Relaxed point defects in LiInP2Se6 (P-31c)

Each is one defect in a periodic cell, named by the atoms that it adds and removes. Nearby atoms may have rearranged, and its site needn't be the most stable one. Unless it was free, the lattice is the bulk crystal's, which may come from another functional.

In in place of one Se atom (In7Li6P12Se35, charge -2, atomic moments summing to 0.6 μB), loosely relaxed in r2SCAN+rVV10:
60
Lattice="9.6317 5.5609 0 0 11.1217 0 0 0 13.4423" pbc="T T T"
In 1.296 1.583 0.821
Se 7.274 5.518 1.46
Se 1.163 9.114 1.553
Se 7.407 13.029 1.608
Se 4.155 3.601 1.671
Se 0.894 5.716 1.704
Se 4.362 7.479 1.657
Se 7.466 9.338 1.672
Se 4.188 11.121 1.706
P 6.313 3.709 2.174
P 9.613 9.28 2.154
P 3.196 9.238 2.259
In 0.053 0.199 3.156
In 3.122 5.601 3.284
Li 6.45 7.434 3.38
In 6.418 11.123 3.395
Li 9.56 13.042 3.442
Li 3.284 12.897 3.589
P 6.408 3.757 4.401
P 9.563 9.333 4.389
P 3.196 9.283 4.501
Se 2.038 3.724 5.028
Se 5.324 5.542 5.032
Se 8.515 14.98 4.958
Se 2.137 7.46 5.098
Se 8.542 7.546 5.108
Se 5.293 9.246 5.128
Se 8.56 11.147 5.126
Se 5.419 13.046 5.126
Se 2.138 11.057 5.16
Se 4.341 7.396 8.132
Se 4.267 3.663 8.233
Se 0.984 5.612 8.337
Se 4.322 11.18 8.286
Se 1.119 1.844 8.414
Se 0.947 9.317 8.435
Se 7.508 12.953 8.375
Se 7.598 5.641 8.498
Se 7.511 9.193 8.45
P 3.246 12.974 8.909
P 6.362 7.398 9.028
P 9.596 13.009 8.988
In 3.215 5.621 9.907
Li 3.255 9.205 9.875
Li 6.427 3.758 10.04
In 6.432 11.03 10.151
Li 0.065 3.611 10.286
In 0.009 0.137 10.43
P 3.325 12.977 11.135
P -0.001 7.404 11.219
P 6.455 7.372 11.207
Se 5.234 5.592 11.672
Se 2.455 11.029 11.697
Se 2.301 3.67 11.793
Se 2.113 7.418 11.752
Se 5.28 9.181 11.775
Se 8.638 11.106 11.844
Se 5.406 13.006 11.771
Se 8.557 14.745 11.912
Se 9.011 7.394 12.392

In in place of one Se atom (In7Li6P12Se35, charge -4, atomic moments summing to 0.6 μB), loosely relaxed in r2SCAN+rVV10:
60
Lattice="9.6317 5.5609 0 0 11.1217 0 0 0 13.4423" pbc="T T T"
In 1.5 1.742 0.838
Se 7.217 5.502 1.361
Se 1.201 9.151 1.525
Se 4.146 3.477 1.712
Se 4.392 7.463 1.667
Se 7.407 13.017 1.655
Se 0.881 5.703 1.753
Se 7.479 9.328 1.78
Se 4.264 11.092 1.752
P 6.313 3.717 2.172
P 0.001 3.685 2.254
P 3.217 9.229 2.265
In 0.018 0.348 3.103
In 3.136 5.555 3.251
Li 6.484 7.414 3.405
Li 9.568 13.09 3.423
In 6.449 11.12 3.477
Li 3.276 12.856 3.603
P 6.42 3.743 4.398
P 3.203 9.273 4.508
P 9.556 9.355 4.49
Se 8.52 15.01 4.935
Se 5.319 5.536 4.999
Se 2.055 3.726 5.067
Se 2.128 7.448 5.061
Se 5.304 9.191 5.141
Se 2.168 11.038 5.191
Se 8.607 11.218 5.185
Se 5.407 13.051 5.169
Se 8.516 7.622 5.277
Se 4.22 7.484 8.131
Se 4.366 3.657 8.247
Se 7.393 5.621 8.219
Se 0.968 5.569 8.337
Se 4.329 11.186 8.275
Se 1.149 1.872 8.365
Se 7.479 9.188 8.395
Se 0.913 9.306 8.431
Se 7.518 12.924 8.385
P 6.298 7.375 8.896
P 3.249 12.988 8.872
P 9.616 13.003 8.976
In 3.228 5.614 9.862
Li 3.188 9.246 9.881
Li 6.472 3.764 9.989
In 6.438 11 10.157
Li 0.063 3.553 10.269
In 9.451 5.848 10.557
P 6.52 7.351 11.078
P 3.337 12.96 11.097
P 9.615 12.924 11.208
Se 5.28 5.585 11.605
Se 2.304 3.67 11.714
Se 2.1 7.386 11.741
Se 5.271 9.125 11.704
Se 2.432 11.065 11.696
Se 5.424 13.026 11.739
Se 8.672 11.008 11.808
Se 8.51 14.649 11.937
Se 9.002 7.496 12.693

P in place of one Li atom (In6Li5P13Se36, charge +2), relaxed in r2SCAN+rVV10:
60
Lattice="9.6317 5.5609 0 0 11.1217 0 0 0 13.4423" pbc="T T T"
Se 1.118 1.854 1.644
Se 1.079 5.542 1.637
Se 7.378 5.505 1.581
Se 4.268 7.525 1.554
Se 7.604 9.212 1.574
Se 1.081 9.284 1.602
Se 7.483 12.99 1.609
Se 4.256 3.683 1.681
Se 4.234 11.16 1.663
P 3.168 9.284 2.237
P 0.046 3.714 2.252
P 6.413 14.777 2.255
Li 6.421 7.402 3.343
In 9.515 16.613 3.339
In 3.215 5.696 3.384
Li 0.001 7.419 3.368
In 6.533 11.057 3.355
P 3.22 12.968 3.367
P 0.013 3.66 4.472
P 6.383 3.736 4.479
P 3.251 9.302 4.46
Se 2.15 11.156 5.043
Se 2.162 3.659 5.077
Se 5.35 5.546 5.119
Se 8.584 7.41 5.088
Se 2.129 7.545 5.134
Se 5.338 9.263 5.098
Se 5.296 12.993 5.056
Se 8.663 11.046 5.15
Se 8.462 14.777 5.154
Se 1.109 1.868 8.334
Se 1.056 5.599 8.323
Se 7.464 5.603 8.344
Se 4.322 7.435 8.345
Se 1.057 9.238 8.348
Se 4.258 11.16 8.329
Se 7.524 12.988 8.321
Se 4.264 3.67 8.353
Se 7.478 9.227 8.366
P 9.626 12.971 8.942
P 6.415 7.411 8.981
P 3.204 12.97 8.963
Li 0.002 3.702 10.083
In 3.207 5.56 10.079
In 9.624 5.557 10.078
Li 3.209 9.268 10.085
In 6.413 11.12 10.076
Li 6.418 14.826 10.083
P 3.208 1.855 11.199
P 6.417 7.416 11.22
P 9.627 12.975 11.182
Se 2.156 3.662 11.838
Se 5.37 5.579 11.813
Se 2.091 7.404 11.811
Se 8.522 7.396 11.83
Se 5.365 9.228 11.85
Se 2.163 11.146 11.807
Se 8.587 11.144 11.791
Se 5.307 12.962 11.824
Se 8.572 14.777 11.827

P in place of one Li atom (In6Li5P13Se36, charge -2), loosely relaxed in r2SCAN+rVV10:
60
Lattice="9.6317 5.5609 0 0 11.1217 0 0 0 13.4423" pbc="T T T"
Se 0.885 1.906 1.592
Se 1.274 8.968 1.624
Se 7.523 13.141 1.635
Se 3.849 3.675 1.699
Se 4.426 6.944 1.735
Se 7.46 9.316 1.655
Se 3.877 11.535 1.695
Se 0.866 5.66 1.758
Se 8.006 5.651 1.783
P 3.503 8.989 1.909
P 6.488 3.994 2.026
P 9.534 9.381 2.344
P 2.933 2.107 2.833
In 6.207 11.369 3.189
Li 6.546 7.359 3.365
In 3.165 5.496 3.506
In 0.226 10.78 3.495
Li 9.578 12.94 3.5
P 3.352 9.151 4.194
P 6.46 3.799 4.306
P 9.537 9.301 4.597
Se 5.402 9.31 4.925
Se 2.318 10.933 5.032
Se 5.316 13.168 4.996
Se 2.258 7.446 5.094
Se 8.394 11.085 5.121
Se 5.456 5.534 5.159
Se 8.645 7.404 5.152
Se 8.507 14.737 5.179
Se 1.949 3.873 5.354
Se 1.129 1.836 8.302
Se 4.277 3.666 8.332
Se 1.032 5.632 8.296
Se 7.483 5.62 8.345
Se 4.338 7.436 8.313
Se 1.039 9.246 8.343
Se 4.286 11.168 8.34
Se 7.472 9.254 8.361
Se 7.521 13.003 8.365
P 6.424 7.427 8.971
P 3.213 12.97 8.958
P 9.621 12.987 8.975
Li 0.004 3.711 10.02
In 3.199 5.556 10.039
In 0.003 0.007 10.093
Li 3.209 9.273 10.055
In 6.427 11.13 10.122
Li 6.44 14.835 10.069
P 3.206 1.855 11.196
P 0.007 7.42 11.208
P 6.414 7.407 11.208
Se 2.132 3.662 11.79
Se 5.393 5.552 11.783
Se 2.117 7.397 11.797
Se 8.515 7.437 11.814
Se 2.169 11.141 11.823
Se 8.614 11.137 11.819
Se 5.295 12.986 11.844
Se 5.348 9.207 11.86
Se 8.593 14.789 11.851

P in place of one Li atom (In6Li5P13Se36, charge +1, atomic moments summing to 0.6 μB), loosely relaxed in r2SCAN+rVV10:
60
Lattice="9.6317 5.5609 0 0 11.1217 0 0 0 13.4423" pbc="T T T"
Se 1.026 5.562 1.64
Se 4.308 7.497 1.555
Se 7.559 9.261 1.602
Se 4.258 11.098 1.593
Se 7.502 12.952 1.594
Se 1.038 1.853 1.718
Se 4.071 3.564 1.743
Se 7.711 5.56 1.681
Se 1.11 9.314 1.658
P 6.504 14.85 2.081
P 3.204 9.271 2.243
P 9.623 9.315 2.275
P 3.069 2.059 3.231
In 3.242 5.694 3.31
Li 6.478 7.404 3.313
In 6.431 11.13 3.358
Li 9.617 12.995 3.352
In 9.615 16.575 3.579
P 6.4 3.735 4.325
P 3.243 9.266 4.487
P 9.593 9.256 4.493
Se 2.146 3.631 5.025
Se 5.395 5.555 5.005
Se 5.238 13.085 4.973
Se 2.16 7.45 5.084
Se 5.343 9.255 5.101
Se 8.55 7.471 5.166
Se 2.145 11.014 5.232
Se 8.638 11.088 5.156
Se 8.427 14.707 5.162
Se 1.12 1.856 8.321
Se 1.066 5.591 8.34
Se 7.468 5.603 8.334
Se 4.32 7.418 8.345
Se 1.04 9.221 8.342
Se 4.283 11.168 8.341
Se 7.52 12.973 8.345
Se 4.267 3.675 8.351
Se 7.465 9.233 8.37
P 6.414 7.408 8.978
P 3.212 12.972 8.961
P 9.623 12.956 8.957
In 3.215 5.552 10.099
Li 3.208 9.267 10.071
Li 9.63 9.262 10.061
In 6.42 11.117 10.106
Li 6.423 14.823 10.08
In 9.626 16.673 10.074
P 3.201 1.855 11.196
P 6.426 7.412 11.215
P 9.628 12.968 11.193
Se 2.134 3.654 11.829
Se 5.398 5.567 11.825
Se 2.094 7.408 11.816
Se 8.533 7.412 11.807
Se 5.36 9.215 11.847
Se 2.163 11.14 11.8
Se 8.602 11.128 11.799
Se 5.295 12.972 11.833
Se 8.574 14.774 11.827

P in place of one Li atom (In6Li5P13Se36, charge -1, atomic moments summing to 0.6 μB), loosely relaxed in r2SCAN+rVV10:
60
Lattice="9.6317 5.5609 0 0 11.1217 0 0 0 13.4423" pbc="T T T"
Se 0.904 1.84 1.649
Se 3.792 3.65 1.621
Se 4.348 7.188 1.645
Se 4.081 11.44 1.648
Se 7.635 13.05 1.64
Se 0.895 5.623 1.731
Se 7.922 5.609 1.747
Se 1.159 9.115 1.654
Se 7.507 9.265 1.666
P 6.539 3.865 1.975
P 3.302 9.104 2.082
P 9.583 9.345 2.345
P 3.059 2.065 2.867
Li 6.521 7.358 3.326
In 6.376 11.293 3.272
In 3.19 5.53 3.443
Li 9.608 12.968 3.499
In 0.112 10.942 3.576
P 6.475 3.765 4.243
P 3.298 9.194 4.337
P 9.577 9.293 4.586
Se 5.318 13.145 4.946
Se 5.45 5.534 5.031
Se 5.379 9.283 4.976
Se 2.223 7.429 5.111
Se 2.282 10.994 5.087
Se 8.594 7.446 5.184
Se 8.477 11.09 5.153
Se 8.487 14.753 5.184
Se 2.013 3.815 5.274
Se 1.117 1.836 8.309
Se 4.268 3.673 8.335
Se 1.044 5.627 8.311
Se 4.326 7.42 8.323
Se 1.038 9.244 8.345
Se 4.287 11.174 8.34
Se 7.473 5.622 8.351
Se 7.464 9.248 8.362
Se 7.52 12.994 8.351
P 3.207 1.852 8.951
P 6.411 7.427 8.976
P 9.619 12.982 8.966
Li 9.628 9.269 10.017
Li 6.432 3.713 10.061
In 3.201 5.557 10.063
In 9.628 5.559 10.094
Li 3.205 9.268 10.055
In 6.425 11.13 10.112
P 3.199 1.86 11.188
P 6.411 7.411 11.214
P 9.627 12.976 11.199
Se 2.117 3.662 11.785
Se 5.396 5.554 11.798
Se 2.099 7.401 11.805
Se 8.515 7.432 11.805
Se 2.174 11.141 11.812
Se 8.611 11.127 11.802
Se 5.292 12.993 11.824
Se 8.576 14.783 11.842
Se 5.345 9.215 11.854

P in place of one In atom (In5Li6P13Se36, charge +2), loosely relaxed in r2SCAN+rVV10:
60
Lattice="9.6317 5.5609 0 0 11.1217 0 0 0 13.4423" pbc="T T T"
Se 4.431 3.815 1.548
Se 4.082 7.485 1.519
Se 1.082 5.345 1.571
Se 7.485 9.218 1.645
Se 4.264 11.123 1.625
Se 7.494 12.955 1.592
Se 0.946 1.678 1.725
Se 7.705 5.497 1.699
Se 0.983 9.473 1.724
P 3.177 9.329 2.237
P 6.508 14.797 2.225
P 9.581 9.168 2.266
P 0.01 11.096 3.345
Li 9.618 12.907 3.337
In 3.214 5.546 3.355
Li 6.391 7.428 3.373
In 6.424 11.106 3.362
Li 3.239 12.985 3.359
P 6.463 3.777 4.446
P 0.058 3.624 4.486
P 3.125 9.248 4.452
Se 8.72 7.225 5.006
Se 1.908 11.078 4.962
Se 8.63 14.988 4.981
Se 2.149 3.679 5.111
Se 5.38 5.567 5.074
Se 2.109 7.415 5.072
Se 5.516 13.047 5.134
Se 5.174 9.377 5.176
Se 8.544 10.919 5.164
Se 1.101 1.874 8.33
Se 7.481 5.592 8.336
Se 4.32 7.412 8.35
Se 7.482 9.209 8.316
Se 4.236 11.185 8.289
Se 7.572 12.999 8.267
Se 4.253 3.697 8.366
Se 1.091 5.609 8.356
Se 1.078 9.243 8.369
P 3.198 1.87 8.953
P 0.017 7.418 8.958
P 6.419 7.399 8.957
In 6.409 11.125 10.011
In 0.002 0.004 10.086
In 3.215 5.565 10.134
Li 3.212 9.257 10.075
Li 9.631 9.274 10.076
Li 6.416 14.814 10.061
P 6.434 7.436 11.191
P 3.211 12.97 11.187
P 9.599 12.982 11.192
Se 5.404 5.608 11.842
Se 8.533 7.425 11.811
Se 5.366 9.243 11.799
Se 2.179 11.132 11.792
Se 8.552 11.145 11.769
Se 5.318 12.956 11.779
Se 8.547 14.791 11.822
Se 2.155 3.638 11.863
Se 2.05 7.416 11.871

P in place of one In atom (In5Li6P13Se36, charge -2), loosely relaxed in r2SCAN+rVV10:
60
Lattice="9.6317 5.5609 0 0 11.1217 0 0 0 13.4423" pbc="T T T"
Se 1.02 5.516 1.62
Se 4.442 7.363 1.612
Se 1.099 1.839 1.655
Se 4.292 3.619 1.676
Se 7.298 5.563 1.677
Se 7.586 9.24 1.697
Se 4.602 11.162 1.681
Se 7.485 13.016 1.694
Se 0.577 9.234 1.776
P 3.305 9.311 1.777
P 0.049 3.646 2.285
P 6.403 14.815 2.292
P 9.596 16.378 3.116
In 3.237 5.603 3.263
Li 3.208 12.9 3.329
Li 9.576 12.978 3.434
Li 6.479 7.418 3.462
In 6.47 11.11 3.505
P 3.198 9.276 4.064
P 0.031 3.669 4.528
P 6.406 3.712 4.525
Se 2.014 11.006 4.755
Se 2.167 7.492 4.886
Se 5.195 9.25 5.046
Se 2.142 3.743 5.095
Se 5.344 5.522 5.126
Se 8.647 11.114 5.121
Se 8.498 14.865 5.123
Se 8.642 7.483 5.205
Se 5.359 13.028 5.204
Se 1.112 1.859 8.314
Se 7.476 5.622 8.325
Se 7.463 9.249 8.337
Se 4.249 11.181 8.334
Se 7.55 12.985 8.319
Se 4.263 3.682 8.37
Se 1.081 5.617 8.356
Se 4.315 7.43 8.352
Se 1.078 9.229 8.351
P 3.196 1.864 8.974
P 0.004 7.418 8.971
P 6.416 7.424 8.963
Li 6.427 14.828 10.045
Li -0.001 3.71 10.066
In 3.218 5.564 10.131
Li 3.222 9.27 10.094
In 0.009 11.123 10.085
In 6.416 11.117 10.078
P 3.209 1.854 11.21
P 6.419 7.417 11.199
P 9.618 12.988 11.208
Se 5.409 5.564 11.8
Se 8.516 7.41 11.825
Se 2.189 11.131 11.833
Se 8.59 11.146 11.814
Se 5.314 12.981 11.803
Se 8.551 14.794 11.821
Se 2.149 3.654 11.859
Se 2.073 7.424 11.866
Se 5.366 9.22 11.851

P in place of one In atom (In5Li6P13Se36, charge +1, atomic moments summing to 0.6 μB), relaxed in r2SCAN+rVV10:
60
Lattice="9.6317 5.5609 0 0 11.1217 0 0 0 13.4423" pbc="T T T"
Se 4.128 7.479 1.538
Se 4.394 3.777 1.559
Se 1.065 5.397 1.585
Se 7.5 9.227 1.648
Se 4.262 11.115 1.629
Se 7.483 12.964 1.593
Se 0.988 1.737 1.713
Se 7.653 5.488 1.679
Se 1.011 9.431 1.709
P 3.183 9.313 2.238
P 6.482 14.803 2.22
P 9.598 9.19 2.272
In 3.211 5.548 3.344
P 0.023 11.101 3.347
Li 9.62 12.946 3.329
Li 6.435 7.396 3.365
In 6.425 11.109 3.368
Li 3.217 12.978 3.364
P 6.458 3.757 4.44
P 0.043 3.649 4.491
P 3.146 9.257 4.453
Se 8.703 7.287 5.032
Se 1.969 11.083 4.982
Se 8.606 14.938 4.989
Se 2.138 3.695 5.11
Se 5.378 5.552 5.069
Se 2.118 7.426 5.067
Se 5.47 13.04 5.117
Se 5.206 9.343 5.159
Se 8.555 10.97 5.155
Se 1.103 1.876 8.333
Se 1.074 5.603 8.35
Se 7.473 5.591 8.334
Se 4.313 7.413 8.345
Se 7.473 9.212 8.322
Se 4.243 11.18 8.299
Se 7.555 12.997 8.297
Se 4.255 3.69 8.37
Se 1.069 9.236 8.363
P 3.198 1.861 8.958
P 0.008 7.413 8.958
P 6.412 7.398 8.956
In 6.413 11.121 10.03
In 3.207 5.563 10.123
In 9.628 5.561 10.078
Li 3.215 9.262 10.071
Li 9.629 9.272 10.069
Li 6.415 14.822 10.069
P 6.428 7.427 11.19
P 3.212 12.965 11.191
P 9.613 12.976 11.192
Se 5.396 5.597 11.825
Se 2.069 7.415 11.849
Se 8.528 7.419 11.808
Se 5.367 9.234 11.806
Se 2.174 11.129 11.79
Se 8.566 11.14 11.775
Se 5.315 12.956 11.793
Se 8.557 14.782 11.82
Se 2.151 3.636 11.854

P in place of one In atom (In5Li6P13Se36, charge -1, atomic moments summing to 0.6 μB), loosely relaxed in r2SCAN+rVV10:
60
Lattice="9.6317 5.5609 0 0 11.1217 0 0 0 13.4423" pbc="T T T"
Se 4.296 3.638 1.624
Se 1.041 5.471 1.617
Se 4.321 7.343 1.6
Se 7.478 13 1.624
Se 1.077 1.808 1.705
Se 7.408 5.522 1.663
Se 7.557 9.232 1.701
Se 4.436 11.115 1.654
Se 0.782 9.363 1.754
P 3.26 9.26 2.005
P 6.404 14.804 2.234
P 0.025 3.64 2.307
P 0.001 10.951 3.237
In 3.22 5.545 3.319
Li 9.613 12.977 3.347
In 6.455 11.12 3.433
Li 3.206 12.93 3.361
Li 6.485 7.398 3.455
P 3.18 9.268 4.248
P 0.026 3.692 4.536
P 6.427 3.716 4.458
Se 1.993 11.045 4.859
Se 2.153 7.464 4.975
Se 8.549 14.847 5.016
Se 2.141 3.728 5.119
Se 5.368 5.518 5.097
Se 5.203 9.292 5.1
Se 8.618 11.113 5.116
Se 5.395 13.029 5.147
Se 8.651 7.471 5.181
Se 1.115 1.863 8.319
Se 1.077 5.614 8.346
Se 7.479 5.612 8.322
Se 4.315 7.426 8.341
Se 1.067 9.237 8.348
Se 7.46 9.242 8.337
Se 4.252 11.176 8.318
Se 7.55 12.991 8.313
Se 4.258 3.686 8.367
P 3.203 1.859 8.964
P 0.007 7.419 8.961
P 6.414 7.414 8.954
Li 6.423 14.828 10.049
In 0.003 0.003 10.077
Li -0.001 3.711 10.057
In 3.213 5.566 10.119
Li 3.216 9.271 10.078
In 6.412 11.121 10.067
P 3.209 1.857 11.198
P 6.425 7.418 11.191
P 9.62 12.987 11.196
Se 2.142 3.652 11.849
Se 5.403 5.575 11.8
Se 8.523 7.417 11.814
Se 5.364 9.218 11.834
Se 2.181 11.138 11.807
Se 8.587 11.146 11.795
Se 5.312 12.974 11.803
Se 8.554 14.79 11.815
Se 2.078 7.426 11.851

P in place of one Se atom (In6Li6P13Se35, charge +1, atomic moments summing to 1.1 μB), loosely relaxed in r2SCAN+rVV10:
60
Lattice="9.6317 5.5609 0 0 11.1217 0 0 0 13.4423" pbc="T T T"
P 1.011 1.948 1.577
Se 4.309 3.731 1.62
Se 1.073 5.536 1.616
Se 7.425 5.553 1.6
Se 4.258 7.47 1.594
Se 1.117 9.29 1.589
Se 7.527 9.258 1.582
Se 4.246 11.112 1.624
Se 7.482 13.015 1.589
P 3.209 9.276 2.227
P 9.619 9.278 2.21
P 6.423 14.816 2.228
In 0.014 0.027 3.308
Li 0.01 7.45 3.343
In 6.417 11.115 3.34
In 3.22 5.581 3.381
Li 6.401 7.415 3.356
Li 3.318 12.938 3.433
P 0.014 3.703 4.457
P 6.438 3.729 4.461
P 3.214 9.279 4.464
Se 2.112 3.668 5.078
Se 5.377 5.526 5.109
Se 2.149 7.465 5.085
Se 8.572 7.453 5.062
Se 5.307 9.265 5.101
Se 2.161 11.099 5.083
Se 8.588 11.068 5.079
Se 5.433 13.013 5.112
Se 8.542 14.85 5.069
Se 1.109 1.863 8.348
Se 1.053 5.591 8.343
Se 7.474 5.595 8.339
Se 4.325 7.419 8.344
Se 4.265 11.168 8.324
Se 7.54 12.98 8.333
Se 4.259 3.671 8.385
Se 1.063 9.224 8.362
Se 7.473 9.224 8.363
P 0.001 7.403 8.97
P 6.419 7.401 8.973
P 3.201 12.966 8.978
Li 0.002 3.703 10.092
In 3.198 5.566 10.096
Li 3.217 9.25 10.088
In 6.42 11.109 10.088
Li 6.427 14.817 10.091
In 9.625 16.663 10.082
P 6.41 7.409 11.21
P 3.208 12.953 11.217
P 9.63 12.966 11.206
Se 5.374 5.569 11.813
Se 2.094 7.393 11.837
Se 8.517 7.39 11.82
Se 5.359 9.216 11.845
Se 2.163 11.12 11.812
Se 8.591 11.134 11.811
Se 5.307 12.948 11.833
Se 8.573 14.768 11.847
Se 2.143 3.628 11.878

P in place of one Se atom (In6Li6P13Se35, charge -1), relaxed in r2SCAN+rVV10:
60
Lattice="9.6317 5.5609 0 0 11.1217 0 0 0 13.4423" pbc="T T T"
P 1.113 1.906 1.621
Se 4.314 3.652 1.618
Se 7.409 5.544 1.581
Se 4.307 7.463 1.635
Se 1.129 9.213 1.633
Se 7.506 13.021 1.587
Se 1.01 5.515 1.676
Se 7.561 9.236 1.687
Se 4.228 11.104 1.688
P 6.42 14.817 2.206
P 0.084 3.575 2.258
P 3.211 9.248 2.27
In 0.056 0.177 3.191
In 3.189 5.53 3.32
In 6.457 11.091 3.332
Li 3.121 1.865 3.368
Li 0.011 7.407 3.397
Li 6.458 7.415 3.399
P 6.46 14.835 4.438
P 0.012 3.717 4.497
P 3.216 9.264 4.505
Se 8.561 14.918 5.01
Se 5.36 5.504 5.058
Se 2.191 7.418 5.099
Se 5.314 9.265 5.127
Se 2.131 11.044 5.135
Se 8.57 11.091 5.122
Se 5.427 13.004 5.07
Se 2.108 3.729 5.155
Se 8.62 7.451 5.152
Se 1.116 1.864 8.344
Se 1.043 5.597 8.338
Se 7.473 5.596 8.342
Se 4.325 7.42 8.339
Se 4.266 11.161 8.337
Se 7.533 12.992 8.343
Se 4.278 3.659 8.362
Se 1.056 9.224 8.357
Se 7.484 9.223 8.367
P 6.418 7.404 8.973
P 3.211 12.965 8.973
P 9.627 12.967 8.972
Li 0.001 3.697 10.096
In 3.202 5.546 10.081
Li 3.213 9.26 10.081
In 0.001 11.116 10.09
In 6.42 11.112 10.085
Li 6.424 14.821 10.094
P 0 7.409 11.206
P 6.421 7.41 11.207
P 3.209 12.97 11.208
Se 2.153 3.652 11.845
Se 5.37 5.578 11.802
Se 2.099 7.392 11.823
Se 8.517 7.392 11.843
Se 5.364 9.215 11.842
Se 2.174 11.132 11.806
Se 8.59 11.137 11.814
Se 5.309 12.951 11.828
Se 8.58 14.777 11.844

Se in place of one Li atom (In6Li5P12Se37, charge +1), relaxed in r2SCAN+rVV10:
60
Lattice="9.6317 5.5609 0 0 11.1217 0 0 0 13.4423" pbc="T T T"
Se 0.76 1.918 1.178
Se 7.218 5.507 1.503
Se 1.072 5.539 1.645
Se 4.315 7.503 1.608
Se 1.138 9.205 1.556
Se 7.464 12.997 1.61
Se 4.232 3.565 1.745
Se 7.472 9.323 1.702
Se 4.174 11.17 1.768
P 9.62 9.259 2.161
P 3.195 9.255 2.273
P 6.371 14.756 2.285
In 9.494 5.61 2.956
In 3.275 5.576 3.346
Li 0.016 7.395 3.382
Li 6.43 7.397 3.427
In 6.509 11.183 3.446
Se 3.016 12.765 3.676
P 0.052 3.615 4.42
P 3.283 9.228 4.51
P 6.54 14.822 4.528
Se 8.677 14.983 4.934
Se 8.718 7.318 5.002
Se 5.388 5.488 5.109
Se 2.185 7.442 5.127
Se 1.986 11.006 5.057
Se 8.714 10.988 5.146
Se 2.167 3.647 5.16
Se 5.346 9.31 5.17
Se 5.828 12.985 5.402
Se 4.271 3.664 8.347
Se 7.463 5.607 8.333
Se 4.306 7.441 8.29
Se 7.481 9.233 8.34
Se 4.255 11.17 8.337
Se 1.099 1.877 8.353
Se 1.04 5.605 8.354
Se 1.075 9.243 8.393
Se 7.557 13.006 8.37
P 6.393 7.42 8.931
P 3.201 1.855 8.967
P 0.01 7.423 9.001
In 3.204 5.57 10.043
Li 6.421 3.709 10.088
In 9.608 5.571 10.096
Li 3.211 9.258 10.089
Li 9.626 9.266 10.101
In 6.426 11.124 10.073
P 3.201 1.859 11.202
P 0.016 7.407 11.233
P 6.377 7.411 11.16
Se 2.167 3.68 11.817
Se 5.34 5.578 11.771
Se 2.116 7.392 11.832
Se 8.457 7.402 11.811
Se 5.346 9.231 11.804
Se 8.589 11.135 11.82
Se 2.152 11.15 11.815
Se 5.301 12.957 11.82
Se 8.595 14.781 11.859

Se in place of one Li atom (In6Li5P12Se37, charge +3), relaxed in r2SCAN+rVV10:
60
Lattice="9.6317 5.5609 0 0 11.1217 0 0 0 13.4423" pbc="T T T"
Se 4.267 7.534 1.546
Se 1.08 1.847 1.601
Se 4.258 3.72 1.635
Se 1.091 5.541 1.625
Se 7.369 5.496 1.57
Se 7.613 9.204 1.557
Se 1.079 9.307 1.59
Se 4.276 11.13 1.622
Se 7.472 12.975 1.598
P 0.047 3.727 2.245
P 3.16 9.284 2.234
P 6.419 14.765 2.25
In 9.483 16.593 3.342
Se 3.209 1.855 3.364
In 3.214 5.734 3.38
Li 0.001 7.423 3.356
Li 6.418 7.399 3.353
In 6.565 11.036 3.356
P 0.001 3.654 4.476
P 6.378 3.74 4.483
P 3.261 9.303 4.468
Se 2.147 3.697 5.117
Se 5.331 5.534 5.128
Se 8.592 7.4 5.097
Se 2.13 7.556 5.144
Se 5.342 9.277 5.11
Se 2.116 11.132 5.092
Se 5.34 12.969 5.101
Se 8.673 11.042 5.166
Se 8.453 14.772 5.162
Se 1.106 1.867 8.335
Se 4.262 3.671 8.348
Se 1.061 5.594 8.311
Se 1.061 9.242 8.335
Se 4.259 11.161 8.33
Se 7.522 12.988 8.305
Se 7.464 5.606 8.354
Se 4.323 7.436 8.356
Se 7.479 9.226 8.375
P 9.628 12.971 8.921
P 3.203 1.849 8.963
P 6.415 7.413 8.996
Li 0.002 3.702 10.085
Li 6.419 3.706 10.082
In 3.21 5.56 10.079
Li 3.208 9.269 10.087
In 6.415 11.121 10.075
In 9.624 16.677 10.078
P 3.208 1.857 11.201
P 6.419 7.417 11.24
P 9.628 12.975 11.166
Se 2.159 3.666 11.841
Se 5.37 5.575 11.823
Se 2.09 7.403 11.801
Se 8.529 7.394 11.843
Se 2.159 11.149 11.812
Se 8.587 11.145 11.781
Se 5.309 12.959 11.825
Se 8.574 14.774 11.818
Se 5.364 9.233 11.865

Se in place of one Li atom (In6Li5P12Se37, charge -1), loosely relaxed in r2SCAN+rVV10:
60
Lattice="9.6317 5.5609 0 0 11.1217 0 0 0 13.4423" pbc="T T T"
Se 1 2.065 1.321
Se 7.422 5.602 1.534
Se 4.318 7.439 1.537
Se 1.153 9.231 1.531
Se 4.258 11.059 1.479
Se 4.339 3.655 1.609
Se 1.002 5.643 1.571
Se 7.491 9.354 1.594
Se 7.508 13.078 1.576
P 9.615 9.355 2.135
P 6.427 3.751 2.2
P 3.254 9.235 2.189
In 0.06 0.144 3.06
In 3.241 5.526 3.246
In 6.346 11.224 3.284
Li 0.042 7.452 3.401
Li 6.422 7.476 3.358
Se 2.576 11.735 4.113
P 0.027 3.774 4.384
P 6.529 3.78 4.431
P 3.146 9.405 4.492
Se 2.248 7.367 4.936
Se 8.659 7.462 4.942
Se 5.404 5.562 5.027
Se 8.518 11.1 5.019
Se 8.666 15.017 4.986
Se 2.082 3.812 5.079
Se 5.274 9.405 5.052
Se 5.532 13.099 5.123
Se 1.896 10.52 6.071
Se 4.298 3.661 8.333
Se 1.027 5.572 8.338
Se 7.495 5.596 8.325
Se 4.339 7.431 8.308
Se 1.138 1.885 8.372
Se 7.503 9.232 8.36
Se 4.313 11.158 8.378
Se 7.557 12.985 8.351
Se 1.139 9.163 8.537
P 6.434 7.411 8.944
P 9.623 12.917 9.028
P 3.245 12.973 8.979
In 3.218 5.551 10.034
In 9.621 5.572 10.107
Li 9.631 9.264 10.124
In 6.421 11.135 10.116
Li 6.437 14.821 10.083
Li 3.265 9.232 10.165
P 3.224 1.866 11.211
P 6.417 7.397 11.174
P 0.001 7.38 11.251
Se 2.178 3.686 11.812
Se 5.372 5.568 11.776
Se 2.108 7.354 11.845
Se 8.504 7.403 11.833
Se 5.377 9.2 11.835
Se 2.167 11.159 11.814
Se 8.565 11.123 11.856
Se 5.311 12.993 11.862
Se 8.581 14.763 11.852
